Relaxed surfaces of SiBe2S4 (I-42m)

Miller indices refer to the conventional cell with roughly a = 4.9 Å, c = 9.8 Å. A slab's termination, or an adsorbate's site, needn't be the most stable one. Unless it was free, the lattice is the bulk crystal's, which may come from another functional.

A (101) slab (8 Be, 16 S and 4 Si atoms), relaxed in r2SCAN:
28
Lattice="5.0024 0 0 -2.5012 5.3933 0 0 0 30.3379" pbc="T T F"
S 3.781 2.568 6.852
Be -0.252 1.125 7.863
S 1.257 4.724 7.936
Si 2.575 3.1 8.453
S 1.338 1.433 9.069
Be 0.011 5.154 9.633
S -1.269 3.584 10.189
S 3.754 0.256 11.291
Be 2.507 4.033 11.853
S 1.263 2.402 12.412
Si 2.507 0.756 12.95
S -1.233 4.503 13.498
Be 0.008 2.872 14.063
S 3.751 1.249 14.611
S 1.25 3.332 15.727
Be 2.509 1.709 16.275
S 1.268 0.077 16.84
Si 0.006 3.825 17.388
S 3.765 2.179 17.926
Be 0.006 0.547 18.485
S 1.253 4.324 19.047
S 1.232 0.996 20.149
Be 0.011 4.82 20.705
S -1.163 3.148 21.269
Si 0.074 1.48 21.885
S 1.257 5.25 22.402
Be 2.249 3.455 22.475
S 1.28 2.012 23.486
